Relaxed point defects in Sr2BiI (R-3m)

Each is one defect in a periodic cell, named by the atoms that it adds and removes. Nearby atoms may have rearranged, and its site needn't be the most stable one. Unless it was free, the lattice is the bulk crystal's, which may come from another functional.

One interstitial H atom (Bi12HI12Sr24, charge +1), relaxed in r2SCAN+rVV10:
49
Lattice="9.7741 0 0 4.8871 8.4646 0 0 0 23.3613" pbc="T T T"
Sr 2.41 1.408 1.661
Sr 7.305 1.419 1.651
Sr 4.869 5.656 1.655
Sr 9.733 5.651 1.661
I 4.868 2.836 3.847
I 12.194 7.072 3.849
I 9.741 2.83 3.853
I 7.302 7.065 3.855
Sr 4.873 0.025 6.049
Sr 12.202 4.254 6.039
Sr 9.744 0.017 6.058
Sr 7.301 4.248 6.057
Bi 2.416 1.424 7.74
Bi 9.75 5.653 7.741
Bi 7.299 1.421 7.778
Bi 4.852 5.651 7.759
Sr 4.841 2.823 9.42
Sr 9.743 2.824 9.41
Sr 12.177 7.049 9.419
Sr 7.292 7.058 9.399
I 0.02 0.006 11.68
I 12.215 4.235 11.671
I 7.329 4.284 11.68
I 9.716 8.452 11.691
Sr 7.333 1.434 13.773
Sr 2.434 1.469 13.818
Sr 9.806 5.637 13.822
Sr 4.865 5.652 13.809
H 7.254 7.097 13.903
Bi 4.878 2.838 15.499
Bi 9.76 2.826 15.53
Bi 12.216 7.068 15.507
Bi 7.331 7.069 15.756
Sr 12.205 4.235 17.249
Sr 5.019 0.095 17.277
Sr 9.618 0.074 17.294
Sr 7.302 4.072 17.283
I 2.431 1.358 19.347
I 9.687 5.698 19.334
I 4.928 5.683 19.354
I 7.323 1.417 19.478
Sr 4.864 2.851 21.67
Sr 9.781 2.854 21.659
Sr 7.326 7.077 21.656
Sr 12.208 7.061 21.671
Bi 4.869 0.014 23.316
Bi 9.754 0.018 23.303
Bi 7.314 4.244 23.302
Bi 12.198 4.247 23.323

One interstitial H atom (Bi12HI12Sr24, atomic moments summing to 0.5 μB), loosely relaxed in r2SCAN+rVV10:
49
Lattice="9.7741 0 0 4.8871 8.4646 0 0 0 23.3613" pbc="T T T"
Bi 12.201 4.247 0.018
Sr 7.305 1.417 1.63
Sr 2.408 1.398 1.661
Sr 4.88 5.66 1.655
Sr 9.724 5.652 1.661
I 4.876 2.832 3.856
I 9.745 2.829 3.859
I 7.306 7.065 3.866
I 12.2 7.073 3.855
Sr 4.878 0.026 6.072
Sr 9.748 0.023 6.079
Sr 7.31 4.247 6.078
Sr 12.204 4.256 6.072
Bi 2.419 1.414 7.754
Bi 7.303 1.424 7.767
Bi 4.866 5.659 7.766
Bi 9.742 5.66 7.752
Sr 4.837 2.83 9.449
Sr 9.754 2.834 9.442
Sr 12.178 7.042 9.45
Sr 7.3 7.058 9.478
I 4.926 0.045 11.626
I 9.695 0.039 11.615
I 7.308 4.185 11.62
I 12.194 4.236 11.683
H 7.329 7.093 13.531
Sr 2.426 1.279 13.844
Sr 7.324 1.43 13.8
Sr 9.623 5.735 13.843
Sr 5.035 5.752 13.836
Bi 4.863 2.842 15.464
Bi 9.751 2.832 15.507
Bi 12.204 7.051 15.459
Bi 7.325 7.077 15.911
Sr 12.192 4.235 17.173
Sr 4.995 0.079 17.271
Sr 9.62 0.054 17.277
Sr 7.284 4.105 17.278
I 2.441 1.468 19.421
I 4.826 5.632 19.42
I 9.804 5.648 19.424
I 7.314 1.415 19.487
Sr 7.328 7.08 21.601
Sr 4.847 2.853 21.66
Sr 9.802 2.863 21.651
Sr 12.202 7.045 21.662
Bi 4.861 0.009 23.321
Bi 9.761 0.012 23.297
Bi 7.313 4.249 23.294
